Relaxed structures from a DFT study of these cases:
- bis(cyclopentadienyl)cobalt adsorbed on bare Cu(111)
- the reaction CoCp2 → C10H9Co* + H* (by C-H scission; CoCp2 = bis(cyclopentadienyl)cobalt) on bare Cu(111)
- the reaction CoCp2 → Co(C5H5)* + C5H5* (CoCp2 = bis(cyclopentadienyl)cobalt) on bare Cu(111)
- the reaction CoCp2 → CoC5H5* + C5H5* (CoCp2 = bis(cyclopentadienyl)cobalt) on bare Cu(111)

They can include metastable forms and reference structures, such as a clean host or a free molecule. Learned potentials proposed many of the starting structures, and made any amorphous part.

A slab (C10CoCu64H10, net moment 0.6 μB), relaxed in r2SCAN+rVV10 with the first 32 atoms held:
85
Lattice="10.07 0 0 -5.035 8.7209 0 0 0 27.5" pbc="T T F"
Cu 0 1.454 6
Cu 2.518 1.454 6
Cu 5.035 1.454 6
Cu 7.552 1.454 6
Cu -1.259 3.634 6
Cu 1.259 3.634 6
Cu 3.776 3.634 6
Cu 6.294 3.634 6
Cu -2.518 5.814 6
Cu 0 5.814 6
Cu 2.518 5.814 6
Cu 5.035 5.814 6
Cu -3.776 7.994 6
Cu -1.259 7.994 6
Cu 1.259 7.994 6
Cu 3.776 7.994 6
Cu 1.259 0.727 8.056
Cu 3.776 0.727 8.056
Cu 6.294 0.727 8.056
Cu 8.811 0.727 8.056
Cu 0 2.907 8.056
Cu 2.518 2.907 8.056
Cu 5.035 2.907 8.056
Cu 7.552 2.907 8.056
Cu -1.259 5.087 8.056
Cu 1.259 5.087 8.056
Cu 3.776 5.087 8.056
Cu 6.294 5.087 8.056
Cu -2.518 7.267 8.056
Cu 0 7.267 8.056
Cu 2.518 7.267 8.056
Cu 5.035 7.267 8.056
Cu 2.508 0.004 10.1
Cu 5.027 0.006 10.102
Cu 7.545 0.004 10.1
Cu 10.062 0.001 10.098
Cu 1.252 2.185 10.102
Cu 3.769 2.184 10.102
Cu 6.284 2.184 10.102
Cu 8.801 2.185 10.101
Cu -0.007 4.363 10.115
Cu 2.51 4.365 10.101
Cu 5.026 4.367 10.099
Cu 7.542 4.365 10.1
Cu -1.268 6.547 10.099
Cu 1.251 6.547 10.1
Cu 3.77 6.547 10.099
Cu 6.283 6.547 10.099
Cu -0.011 1.451 12.127
Cu 2.513 1.453 12.139
Cu 5.025 1.459 12.149
Cu 7.537 1.454 12.14
Cu -1.285 3.635 12.138
Cu 1.265 3.633 12.145
Cu 3.774 3.638 12.139
Cu 6.276 3.639 12.14
Cu -2.535 5.825 12.131
Cu -0.012 5.833 12.133
Cu 2.514 5.825 12.128
Cu 5.024 5.821 12.146
Cu -3.787 8 12.146
Cu -1.271 8.004 12.142
Cu 1.249 8.004 12.142
Cu 3.766 8 12.147
H -0.039 1.929 15.021
C -0.006 3.008 15.014
H 2.19 3.444 15.002
H 7.894 3.572 15.033
C 1.174 3.808 14.982
C -1.141 3.88 15.008
C -0.663 5.218 15.024
C 0.768 5.173 15.036
H 1.426 6.029 15.061
H -1.27 6.111 15.054
Co 0.033 4.202 16.677
H 0.091 1.897 18.27
C 0.071 2.975 18.318
H 7.948 3.431 18.318
H 2.239 3.52 18.306
C -1.105 3.789 18.348
C 1.207 3.831 18.345
C 0.734 5.173 18.338
H -1.345 6.008 18.347
H 1.348 6.061 18.309
C -0.695 5.147 18.364

A slab (C10CoCu64H10, net moment 0.6 μB), relaxed in r2SCAN+rVV10 with the first 32 atoms held:
85
Lattice="10.07 0 0 -5.035 8.7209 0 0 0 27.5" pbc="T T F"
Cu 0 1.454 6
Cu 2.518 1.454 6
Cu 5.035 1.454 6
Cu 7.552 1.454 6
Cu -1.259 3.634 6
Cu 1.259 3.634 6
Cu 3.776 3.634 6
Cu 6.294 3.634 6
Cu -2.518 5.814 6
Cu 0 5.814 6
Cu 2.518 5.814 6
Cu 5.035 5.814 6
Cu -3.776 7.994 6
Cu -1.259 7.994 6
Cu 1.259 7.994 6
Cu 3.776 7.994 6
Cu 1.259 0.727 8.056
Cu 3.776 0.727 8.056
Cu 6.294 0.727 8.056
Cu 8.811 0.727 8.056
Cu 0 2.907 8.056
Cu 2.518 2.907 8.056
Cu 5.035 2.907 8.056
Cu 7.552 2.907 8.056
Cu -1.259 5.087 8.056
Cu 1.259 5.087 8.056
Cu 3.776 5.087 8.056
Cu 6.294 5.087 8.056
Cu -2.518 7.267 8.056
Cu 0 7.267 8.056
Cu 2.518 7.267 8.056
Cu 5.035 7.267 8.056
Cu 2.506 0.006 10.1
Cu 5.025 0.003 10.108
Cu 7.546 0.006 10.099
Cu 10.06 0.007 10.098
Cu 1.247 2.184 10.098
Cu 3.766 2.187 10.099
Cu 6.286 2.186 10.099
Cu 8.803 2.184 10.099
Cu -0.009 4.362 10.099
Cu 2.509 4.364 10.101
Cu 5.026 4.365 10.104
Cu 7.543 4.363 10.099
Cu -1.266 6.548 10.109
Cu 1.249 6.545 10.104
Cu 3.769 6.546 10.101
Cu 6.283 6.546 10.099
Cu -0.012 1.459 12.146
Cu 2.501 1.467 12.137
Cu 5.024 1.469 12.13
Cu 7.543 1.462 12.142
Cu -1.272 3.634 12.139
Cu 1.249 3.635 12.14
Cu 3.765 3.64 12.148
Cu 6.283 3.639 12.148
Cu -2.538 5.814 12.128
Cu -0.006 5.806 12.135
Cu 2.515 5.815 12.135
Cu 5.024 5.82 12.148
Cu -3.797 8.001 12.136
Cu -1.286 8.01 12.144
Cu 1.259 8.003 12.134
Cu 3.768 8.001 12.142
H -1.991 5.802 15.016
C 0.222 6.16 15.037
C -1.168 6.502 15.013
C -1.278 7.922 14.963
H -2.197 8.49 14.968
C 0.041 8.458 15.035
H 5.333 0.786 15.055
H 0.627 5.16 15.079
C 0.969 7.368 15.051
H 2.044 7.452 15.101
Co -0.289 7.293 16.687
H -2.622 7.074 18.249
H 6.393 0.115 18.347
H 3.761 0.682 18.27
H -0.821 5.073 18.313
C -0.594 6.127 18.348
C -1.552 7.189 18.319
C -0.842 8.416 18.33
H 1.64 6.16 18.415
C 0.706 6.7 18.41
C 0.556 8.114 18.365

A slab (C10CoCu64H10, net moment 0.6 μB), relaxed in r2SCAN+rVV10 with the first 32 atoms held:
85
Lattice="10.07 0 0 -5.035 8.7209 0 0 0 27.5" pbc="T T F"
Cu 0 1.454 6
Cu 2.518 1.454 6
Cu 5.035 1.454 6
Cu 7.552 1.454 6
Cu -1.259 3.634 6
Cu 1.259 3.634 6
Cu 3.776 3.634 6
Cu 6.294 3.634 6
Cu -2.518 5.814 6
Cu 0 5.814 6
Cu 2.518 5.814 6
Cu 5.035 5.814 6
Cu -3.776 7.994 6
Cu -1.259 7.994 6
Cu 1.259 7.994 6
Cu 3.776 7.994 6
Cu 1.259 0.727 8.056
Cu 3.776 0.727 8.056
Cu 6.294 0.727 8.056
Cu 8.811 0.727 8.056
Cu 0 2.907 8.056
Cu 2.518 2.907 8.056
Cu 5.035 2.907 8.056
Cu 7.552 2.907 8.056
Cu -1.259 5.087 8.056
Cu 1.259 5.087 8.056
Cu 3.776 5.087 8.056
Cu 6.294 5.087 8.056
Cu -2.518 7.267 8.056
Cu 0 7.267 8.056
Cu 2.518 7.267 8.056
Cu 5.035 7.267 8.056
Cu 2.509 0.002 10.11
Cu 5.029 0.007 10.099
Cu 7.544 0.008 10.098
Cu 10.06 0.007 10.1
Cu 1.249 2.187 10.098
Cu 3.77 2.188 10.099
Cu 6.287 2.186 10.099
Cu 8.801 2.185 10.099
Cu -0.008 4.364 10.1
Cu 2.509 4.366 10.104
Cu 5.026 4.364 10.099
Cu 7.544 4.363 10.099
Cu -1.267 6.547 10.105
Cu 1.252 6.546 10.1
Cu 3.766 6.546 10.1
Cu 6.286 6.548 10.107
Cu -0.015 1.467 12.137
Cu 2.507 1.471 12.127
Cu 5.029 1.466 12.137
Cu 7.542 1.461 12.145
Cu -1.268 3.637 12.141
Cu 1.248 3.641 12.147
Cu 3.767 3.641 12.148
Cu 6.282 3.637 12.141
Cu -2.526 5.808 12.131
Cu -0.001 5.815 12.133
Cu 2.507 5.82 12.148
Cu 5.016 5.815 12.132
Cu -3.803 8.007 12.145
Cu -1.253 8.004 12.139
Cu 1.256 8.002 12.138
Cu 3.758 8.002 12.138
H 2.541 1.035 14.987
C -3.291 6.509 15.044
C -1.86 6.47 15.035
C -1.385 7.808 14.995
C -3.701 7.872 14.971
H -0.351 8.119 15.019
H -4.718 8.233 14.992
C -2.523 8.676 14.992
H -1.25 5.579 15.079
H 6.124 5.652 15.083
Co -2.556 7.51 16.675
H 3.895 0.63 18.244
H 1.204 0.746 18.245
H 5.3 6.947 18.327
C -1.808 8.506 18.306
C -3.237 8.568 18.311
H -2.657 5.277 18.366
C -2.61 6.355 18.37
H -0.411 6.763 18.356
C -1.422 7.139 18.374
C -3.732 7.241 18.355

A slab (C10CoCu64H10, net moment 0.4 μB), relaxed in r2SCAN+rVV10 with the first 32 atoms held:
85
Lattice="10.07 0 0 -5.035 8.7209 0 0 0 27.5" pbc="T T F"
Cu 0 1.454 6
Cu 2.518 1.454 6
Cu 5.035 1.454 6
Cu 7.552 1.454 6
Cu -1.259 3.634 6
Cu 1.259 3.634 6
Cu 3.776 3.634 6
Cu 6.294 3.634 6
Cu -2.518 5.814 6
Cu 0 5.814 6
Cu 2.518 5.814 6
Cu 5.035 5.814 6
Cu -3.776 7.994 6
Cu -1.259 7.994 6
Cu 1.259 7.994 6
Cu 3.776 7.994 6
Cu 1.259 0.727 8.056
Cu 3.776 0.727 8.056
Cu 6.294 0.727 8.056
Cu 8.811 0.727 8.056
Cu 0 2.907 8.056
Cu 2.518 2.907 8.056
Cu 5.035 2.907 8.056
Cu 7.552 2.907 8.056
Cu -1.259 5.087 8.056
Cu 1.259 5.087 8.056
Cu 3.776 5.087 8.056
Cu 6.294 5.087 8.056
Cu -2.518 7.267 8.056
Cu 0 7.267 8.056
Cu 2.518 7.267 8.056
Cu 5.035 7.267 8.056
Cu 2.509 0.005 10.103
Cu 5.024 0.005 10.102
Cu 7.542 0.007 10.099
Cu 10.063 0.007 10.099
Cu 1.25 2.184 10.103
Cu 3.767 2.181 10.1
Cu 6.284 2.184 10.103
Cu 8.802 2.186 10.105
Cu -0.011 4.365 10.103
Cu 2.506 4.364 10.096
Cu 5.027 4.365 10.096
Cu 7.545 4.366 10.103
Cu -1.268 6.546 10.105
Cu 1.247 6.546 10.1
Cu 3.767 6.545 10.096
Cu 6.287 6.546 10.1
Cu -0.011 1.46 12.146
Cu 2.505 1.459 12.146
Cu 5.023 1.459 12.146
Cu 7.541 1.459 12.146
Cu -1.271 3.641 12.148
Cu 1.246 3.64 12.14
Cu 3.764 3.638 12.123
Cu 6.282 3.64 12.137
Cu -2.531 5.82 12.147
Cu -0.01 5.82 12.147
Cu 2.506 5.819 12.132
Cu 5.023 5.822 12.131
Cu -3.787 8 12.141
Cu -1.27 8 12.148
Cu 1.247 8 12.136
Cu 3.765 8.002 12.123
H 2.884 3.943 14.724
H 4.64 7.682 14.728
H 5.474 4.623 14.778
H 2.033 7.068 14.77
C 3.485 4.052 15.618
C 4.863 4.422 15.649
C 2.645 7.261 15.642
C 4.035 7.582 15.621
Co 3.761 5.831 16.631
C 3.036 3.945 16.958
C 5.281 4.49 17.01
C 2.248 7.156 16.999
C 4.484 7.732 16.966
H 2.027 3.727 17.271
H -4.576 7.956 17.272
H 6.266 4.763 17.355
H 1.266 6.879 17.35
C 4.145 4.226 17.823
C 3.387 7.441 17.821
H 4.116 4.248 18.901
H 3.41 7.418 18.9

A slab (C10CoCu64H10, net moment 0.4 μB), relaxed in r2SCAN+rVV10 with the first 32 atoms held:
85
Lattice="10.07 0 0 -5.035 8.7209 0 0 0 27.5" pbc="T T F"
Cu 0 1.454 6
Cu 2.518 1.454 6
Cu 5.035 1.454 6
Cu 7.552 1.454 6
Cu -1.259 3.634 6
Cu 1.259 3.634 6
Cu 3.776 3.634 6
Cu 6.294 3.634 6
Cu -2.518 5.814 6
Cu 0 5.814 6
Cu 2.518 5.814 6
Cu 5.035 5.814 6
Cu -3.776 7.994 6
Cu -1.259 7.994 6
Cu 1.259 7.994 6
Cu 3.776 7.994 6
Cu 1.259 0.727 8.056
Cu 3.776 0.727 8.056
Cu 6.294 0.727 8.056
Cu 8.811 0.727 8.056
Cu 0 2.907 8.056
Cu 2.518 2.907 8.056
Cu 5.035 2.907 8.056
Cu 7.552 2.907 8.056
Cu -1.259 5.087 8.056
Cu 1.259 5.087 8.056
Cu 3.776 5.087 8.056
Cu 6.294 5.087 8.056
Cu -2.518 7.267 8.056
Cu 0 7.267 8.056
Cu 2.518 7.267 8.056
Cu 5.035 7.267 8.056
Cu 2.505 0.006 10.101
Cu 5.025 0.007 10.097
Cu 7.546 0.006 10.1
Cu 10.061 0.003 10.105
Cu 1.249 2.182 10.101
Cu 3.767 2.185 10.105
Cu 6.284 2.185 10.105
Cu 8.802 2.182 10.1
Cu -0.009 4.364 10.095
Cu 2.511 4.365 10.1
Cu 5.026 4.365 10.105
Cu 7.54 4.365 10.099
Cu -1.27 6.545 10.097
Cu 1.251 6.545 10.096
Cu 3.768 6.546 10.103
Cu 6.283 6.545 10.104
Cu -0.012 1.459 12.146
Cu 2.505 1.458 12.147
Cu 5.023 1.459 12.146
Cu 7.541 1.458 12.146
Cu -1.272 3.638 12.126
Cu 1.248 3.638 12.128
Cu 3.764 3.64 12.146
Cu 6.283 3.64 12.147
Cu -2.529 5.818 12.141
Cu -0.012 5.819 12.13
Cu 2.505 5.819 12.141
Cu 5.022 5.819 12.148
Cu -3.787 7.998 12.146
Cu -1.272 8 12.128
Cu 1.248 8 12.125
Cu 3.764 7.999 12.147
H -1.112 4.115 14.703
H 1.114 7.584 14.711
H 1.553 4.39 14.775
H -1.55 7.303 14.782
C -0.501 4.131 15.598
C 0.905 4.277 15.635
C -0.902 7.413 15.643
C 0.504 7.562 15.605
Co -0.001 5.843 16.628
C -0.977 4.085 16.946
C 1.303 4.329 17.008
C -1.302 7.36 17.017
C 0.979 7.597 16.954
H -2.012 4.003 17.241
H 2.014 7.677 17.25
H 2.313 4.468 17.361
H -2.312 7.221 17.369
C 0.144 4.167 17.82
C -0.143 7.514 17.828
H 0.113 4.18 18.898
H -0.112 7.495 18.907

A slab (C10CoCu64H10, net moment 0.4 μB), relaxed in r2SCAN+rVV10 with the first 32 atoms held:
85
Lattice="10.07 0 0 -5.035 8.7209 0 0 0 27.5" pbc="T T F"
Cu 0 1.454 6
Cu 2.518 1.454 6
Cu 5.035 1.454 6
Cu 7.552 1.454 6
Cu -1.259 3.634 6
Cu 1.259 3.634 6
Cu 3.776 3.634 6
Cu 6.294 3.634 6
Cu -2.518 5.814 6
Cu 0 5.814 6
Cu 2.518 5.814 6
Cu 5.035 5.814 6
Cu -3.776 7.994 6
Cu -1.259 7.994 6
Cu 1.259 7.994 6
Cu 3.776 7.994 6
Cu 1.259 0.727 8.056
Cu 3.776 0.727 8.056
Cu 6.294 0.727 8.056
Cu 8.811 0.727 8.056
Cu 0 2.907 8.056
Cu 2.518 2.907 8.056
Cu 5.035 2.907 8.056
Cu 7.552 2.907 8.056
Cu -1.259 5.087 8.056
Cu 1.259 5.087 8.056
Cu 3.776 5.087 8.056
Cu 6.294 5.087 8.056
Cu -2.518 7.267 8.056
Cu 0 7.267 8.056
Cu 2.518 7.267 8.056
Cu 5.035 7.267 8.056
Cu 2.506 0.006 10.102
Cu 5.024 0.008 10.098
Cu 7.546 0.007 10.099
Cu 10.062 0.005 10.104
Cu 1.249 2.182 10.101
Cu 3.767 2.185 10.104
Cu 6.285 2.186 10.105
Cu 8.802 2.185 10.103
Cu -0.011 4.364 10.096
Cu 2.51 4.365 10.097
Cu 5.027 4.366 10.104
Cu 7.542 4.366 10.103
Cu -1.27 6.546 10.098
Cu 1.249 6.545 10.095
Cu 3.77 6.547 10.1
Cu 6.285 6.546 10.105
Cu -0.012 1.461 12.146
Cu 2.506 1.46 12.146
Cu 5.024 1.46 12.146
Cu 7.542 1.46 12.146
Cu -1.271 3.641 12.14
Cu 1.247 3.639 12.125
Cu 3.765 3.641 12.141
Cu 6.282 3.641 12.148
Cu -2.528 5.821 12.146
Cu -0.012 5.82 12.13
Cu 2.506 5.823 12.13
Cu 5.023 5.821 12.147
Cu -3.787 8 12.148
Cu -1.271 8.001 12.133
Cu 1.248 8.002 12.122
Cu 3.765 8.001 12.144
H 0.339 4.086 14.698
H 1.798 7.937 14.719
H 2.894 4.88 14.789
H -0.743 7.093 14.775
C 0.925 4.223 15.598
C 2.277 4.642 15.646
C -0.141 7.335 15.641
C 1.201 7.787 15.61
Co 1.057 5.993 16.63
C 0.458 4.069 16.943
C 2.64 4.779 17.02
C -0.536 7.208 17.012
C 1.65 7.908 16.959
H -0.543 3.784 17.23
H 2.645 8.192 17.266
H 3.596 5.123 17.385
H -1.498 6.862 17.357
C 1.527 4.385 17.824
C 0.562 7.589 17.829
H 1.486 4.394 18.902
H 0.592 7.573 18.907

A slab (C10CoCu64H10), relaxed in r2SCAN+rVV10 with the first 32 atoms held:
85
Lattice="10.07 0 0 -5.035 8.7209 0 0 0 27.5" pbc="T T F"
Cu 0 1.454 6
Cu 2.518 1.454 6
Cu 5.035 1.454 6
Cu 7.552 1.454 6
Cu -1.259 3.634 6
Cu 1.259 3.634 6
Cu 3.776 3.634 6
Cu 6.294 3.634 6
Cu -2.518 5.814 6
Cu 0 5.814 6
Cu 2.518 5.814 6
Cu 5.035 5.814 6
Cu -3.776 7.994 6
Cu -1.259 7.994 6
Cu 1.259 7.994 6
Cu 3.776 7.994 6
Cu 1.259 0.727 8.056
Cu 3.776 0.727 8.056
Cu 6.294 0.727 8.056
Cu 8.811 0.727 8.056
Cu 0 2.907 8.056
Cu 2.518 2.907 8.056
Cu 5.035 2.907 8.056
Cu 7.552 2.907 8.056
Cu -1.259 5.087 8.056
Cu 1.259 5.087 8.056
Cu 3.776 5.087 8.056
Cu 6.294 5.087 8.056
Cu -2.518 7.267 8.056
Cu 0 7.267 8.056
Cu 2.518 7.267 8.056
Cu 5.035 7.267 8.056
Cu 2.511 0 10.097
Cu 5.027 0.012 10.107
Cu 7.546 0.008 10.103
Cu 10.06 0.016 10.116
Cu 1.236 2.182 10.111
Cu 3.771 2.185 10.1
Cu 6.294 2.189 10.13
Cu 8.805 2.187 10.065
Cu -0.016 4.359 10.104
Cu 2.521 4.359 10.106
Cu 5.032 4.358 10.108
Cu -3.778 6.544 10.084
Cu -1.264 6.543 10.092
Cu 1.246 6.541 10.085
Cu 3.764 6.545 10.086
Cu 7.523 4.34 10.152
Cu 2.492 1.447 12.129
Cu 5.011 1.439 12.147
Cu 7.588 1.437 12.138
Cu 1.266 3.652 12.137
Cu -2.52 5.835 12.118
Cu -0.011 5.819 12.132
Cu 2.501 5.827 12.124
Cu 5.03 5.867 12.089
Cu -3.78 8.005 12.143
Cu -1.268 7.995 12.142
Cu 1.251 7.993 12.125
Cu 3.766 7.976 12.142
Cu -0.003 1.459 12.2
Cu -1.251 3.628 12.166
Cu 3.746 3.629 12.158
Cu 6.254 3.66 12.27
H 8.799 2.18 13.133
C 5.336 3.19 13.951
H 6.32 1.256 14.549
H -1.766 4.761 14.515
H 4.081 4.979 14.503
C 5.609 2.037 14.79
C 4.434 3.989 14.764
C -2.189 4.632 15.505
H -3.499 6.422 15.7
Co 6.102 3.68 15.868
C 4.858 2.101 16.001
C 4.124 3.319 15.985
H -1.393 2.644 16.12
C -3.113 5.51 16.133
C -1.999 3.507 16.354
H 4.878 1.377 16.802
H 3.483 3.691 16.77
C 6.591 4.94 17.393
C 7.282 3.702 17.53
H 5.879 5.351 18.092
H 7.185 3.01 18.353

A slab (C10CoCu64H10, net moment 1.5 μB), relaxed in r2SCAN+rVV10 with the first 32 atoms held:
85
Lattice="10.07 0 0 -5.035 8.7209 0 0 0 27.5" pbc="T T F"
Cu 0 1.454 6
Cu 2.518 1.454 6
Cu 5.035 1.454 6
Cu 7.553 1.454 6
Cu -1.259 3.634 6
Cu 1.259 3.634 6
Cu 3.776 3.634 6
Cu 6.294 3.634 6
Cu -2.517 5.814 6
Cu 0 5.814 6
Cu 2.517 5.814 6
Cu 5.035 5.814 6
Cu -3.776 7.994 6
Cu -1.259 7.994 6
Cu 1.259 7.994 6
Cu 3.776 7.994 6
Cu 1.259 0.727 8.055
Cu 3.776 0.727 8.055
Cu 6.294 0.727 8.055
Cu 8.811 0.727 8.055
Cu 0 2.907 8.055
Cu 2.517 2.907 8.055
Cu 5.035 2.907 8.055
Cu 7.552 2.907 8.055
Cu -1.259 5.087 8.055
Cu 1.259 5.087 8.055
Cu 3.776 5.087 8.055
Cu 6.294 5.087 8.055
Cu -2.518 7.267 8.055
Cu 0 7.267 8.055
Cu 2.518 7.267 8.055
Cu 5.035 7.267 8.055
Cu 2.512 0.005 10.087
Cu 5.03 0.004 10.089
Cu 7.551 0.019 10.126
Cu 10.059 0.014 10.116
Cu 1.241 2.182 10.12
Cu 3.771 2.188 10.078
Cu 6.303 2.179 10.126
Cu -0.013 4.354 10.12
Cu 2.504 4.358 10.092
Cu 5.033 4.359 10.088
Cu 7.553 4.354 10.116
Cu -1.264 6.544 10.087
Cu 1.259 6.542 10.078
Cu 3.769 6.549 10.088
Cu 6.284 6.542 10.075
Cu 8.804 2.184 10.173
Cu 2.537 1.439 12.111
Cu 5.003 1.439 12.112
Cu 3.763 3.603 12.136
Cu 6.245 3.658 12.143
Cu 2.477 5.83 12.136
Cu 5.064 5.837 12.122
Cu -2.521 5.852 12.105
Cu -0.01 5.852 12.107
Cu 3.767 7.95 12.142
Cu -3.754 7.986 12.107
Cu -1.266 7.999 12.142
Cu 1.223 7.987 12.11
Cu 0.037 1.42 12.207
Cu 7.503 1.432 12.244
Cu -1.275 3.699 12.205
Cu 1.281 3.654 12.153
Co 3.803 5.109 13.985
C -0.358 1.392 14.341
C -0.209 2.807 14.326
C -1.504 3.4 14.341
C 8.305 1.105 14.382
C 7.604 2.336 14.382
H 0.726 3.34 14.458
H 7.875 0.134 14.592
H 0.429 0.692 14.588
H 6.548 2.461 14.586
H -1.705 4.435 14.584
H 6.234 4.985 15.526
H 4.892 7.3 15.511
C 5.165 5.092 15.624
C 4.452 6.321 15.617
C 4.224 4.034 15.791
C 3.066 6.031 15.777
H 2.26 6.747 15.825
H 4.444 2.98 15.854
C 2.932 4.62 15.877
H 2.006 4.085 16.017

A slab (C10CoCu64H10, net moment 1.5 μB), relaxed in r2SCAN+rVV10 with the first 32 atoms held:
85
Lattice="10.07 0 0 -5.035 8.7209 0 0 0 27.5" pbc="T T F"
Cu 0 1.454 6
Cu 2.518 1.454 6
Cu 5.035 1.454 6
Cu 7.552 1.454 6
Cu -1.259 3.634 6
Cu 1.259 3.634 6
Cu 3.776 3.634 6
Cu 6.294 3.634 6
Cu -2.518 5.814 6
Cu 0 5.814 6
Cu 2.518 5.814 6
Cu 5.035 5.814 6
Cu -3.776 7.994 6
Cu -1.259 7.994 6
Cu 1.259 7.994 6
Cu 3.776 7.994 6
Cu 1.259 0.727 8.056
Cu 3.776 0.727 8.056
Cu 6.294 0.727 8.056
Cu 8.811 0.727 8.056
Cu 0 2.907 8.056
Cu 2.518 2.907 8.056
Cu 5.035 2.907 8.056
Cu 7.552 2.907 8.056
Cu -1.259 5.087 8.056
Cu 1.259 5.087 8.056
Cu 3.776 5.087 8.056
Cu 6.294 5.087 8.056
Cu -2.518 7.267 8.056
Cu 0 7.267 8.056
Cu 2.518 7.267 8.056
Cu 5.035 7.267 8.056
Cu 2.51 0.003 10.088
Cu 5.029 0.002 10.086
Cu 7.551 0.014 10.12
Cu 10.06 0.015 10.121
Cu 1.241 2.183 10.117
Cu 3.77 2.187 10.076
Cu 6.299 2.182 10.117
Cu -2.512 4.353 10.126
Cu -0.017 4.352 10.126
Cu 2.507 4.363 10.09
Cu 5.037 4.362 10.088
Cu -1.265 6.543 10.089
Cu 1.259 6.539 10.079
Cu 6.285 6.542 10.078
Cu 3.771 6.553 10.091
Cu 8.804 2.185 10.174
Cu 2.533 1.439 12.11
Cu 4.999 1.436 12.105
Cu 3.773 3.597 12.123
Cu 1.294 3.665 12.142
Cu 6.25 3.663 12.145
Cu -0.012 5.848 12.11
Cu 2.485 5.842 12.14
Cu 5.056 5.839 12.133
Cu -2.522 5.851 12.111
Cu -3.757 7.986 12.113
Cu -1.269 7.998 12.142
Cu 1.219 7.982 12.106
Cu 0.045 1.441 12.208
Cu 7.486 1.431 12.206
Cu -1.264 3.688 12.244
Cu 3.77 7.963 12.153
Co 3.776 5.053 13.985
C 8.711 0.969 14.329
C -0.182 1.772 14.341
C 7.577 1.827 14.343
C -0.598 3.147 14.381
C 8.056 3.18 14.38
H 3.65 8.615 14.463
H 0.806 1.412 14.596
H 6.568 1.515 14.579
H 0.051 3.987 14.589
H 7.444 4.049 14.582
H 2.271 3.106 15.481
H 4.939 2.936 15.568
C 4.366 3.846 15.645
C 2.949 3.937 15.601
C 2.585 5.308 15.747
C 4.888 5.161 15.816
H 1.584 5.71 15.769
H 5.928 5.436 15.901
C 3.788 6.057 15.872
H 3.856 7.125 16.008

A slab (C10CoCu64H10, net moment 1.7 μB), relaxed in r2SCAN+rVV10 with the first 32 atoms held:
85
Lattice="10.07 0 0 -5.035 8.7209 0 0 0 27.5" pbc="T T F"
Cu 0 1.454 6
Cu 2.518 1.454 6
Cu 5.035 1.454 6
Cu 7.553 1.454 6
Cu -1.259 3.634 6
Cu 1.259 3.634 6
Cu 3.776 3.634 6
Cu 6.294 3.634 6
Cu -2.517 5.814 6
Cu 0 5.814 6
Cu 2.517 5.814 6
Cu 5.035 5.814 6
Cu -3.776 7.994 6
Cu -1.259 7.994 6
Cu 1.259 7.994 6
Cu 3.776 7.994 6
Cu 1.259 0.727 8.055
Cu 3.776 0.727 8.055
Cu 6.294 0.727 8.055
Cu 8.811 0.727 8.055
Cu 0 2.907 8.055
Cu 2.517 2.907 8.055
Cu 5.035 2.907 8.055
Cu 7.552 2.907 8.055
Cu -1.259 5.087 8.055
Cu 1.259 5.087 8.055
Cu 3.776 5.087 8.055
Cu 6.294 5.087 8.055
Cu -2.518 7.267 8.055
Cu 0 7.267 8.055
Cu 2.518 7.267 8.055
Cu 5.035 7.267 8.055
Cu -0.006 0.017 10.111
Cu 2.513 0.003 10.093
Cu 7.55 0.009 10.112
Cu 1.239 2.173 10.106
Cu 3.771 2.192 10.081
Cu 6.294 2.184 10.113
Cu -2.512 4.357 10.111
Cu -0.022 4.357 10.106
Cu 2.516 4.365 10.088
Cu 5.039 4.367 10.107
Cu -1.264 6.545 10.092
Cu 1.261 6.54 10.08
Cu 3.779 6.55 10.106
Cu 6.286 6.543 10.088
Cu -0.014 8.72 10.102
Cu 8.795 2.178 10.154
Cu 4.98 1.448 12.111
Cu 2.533 1.464 12.114
Cu 3.771 3.64 12.133
Cu 1.287 3.658 12.099
Cu -2.502 5.828 12.123
Cu 0.009 5.836 12.111
Cu 2.513 5.819 12.131
Cu -3.765 8.015 12.123
Cu 1.219 7.964 12.108
Cu 3.777 7.975 12.149
Cu 7.462 1.409 12.181
Cu 0.027 1.458 12.194
Cu -1.248 3.671 12.192
Cu 6.271 3.658 12.155
Cu 5.025 5.817 12.187
Cu -1.282 7.99 12.182
Co -3.677 6.607 14.045
C 8.89 0.913 14.314
C 7.581 1.479 14.322
C -0.232 1.971 14.303
C 7.724 2.896 14.315
C -0.959 3.209 14.303
H 0.821 1.88 14.533
H 6.924 3.608 14.469
H -0.526 4.173 14.535
H 4.087 8.588 14.466
H 6.671 0.944 14.56
H -1.579 7.801 15.634
C -2.515 7.273 15.734
H 1.025 0.203 15.809
H -1.874 5.141 15.834
C -2.67 5.865 15.81
C -3.802 7.868 15.798
C 6.006 5.585 15.903
C 5.309 6.819 15.895
H 5.547 4.611 15.98
H 4.238 6.931 15.966
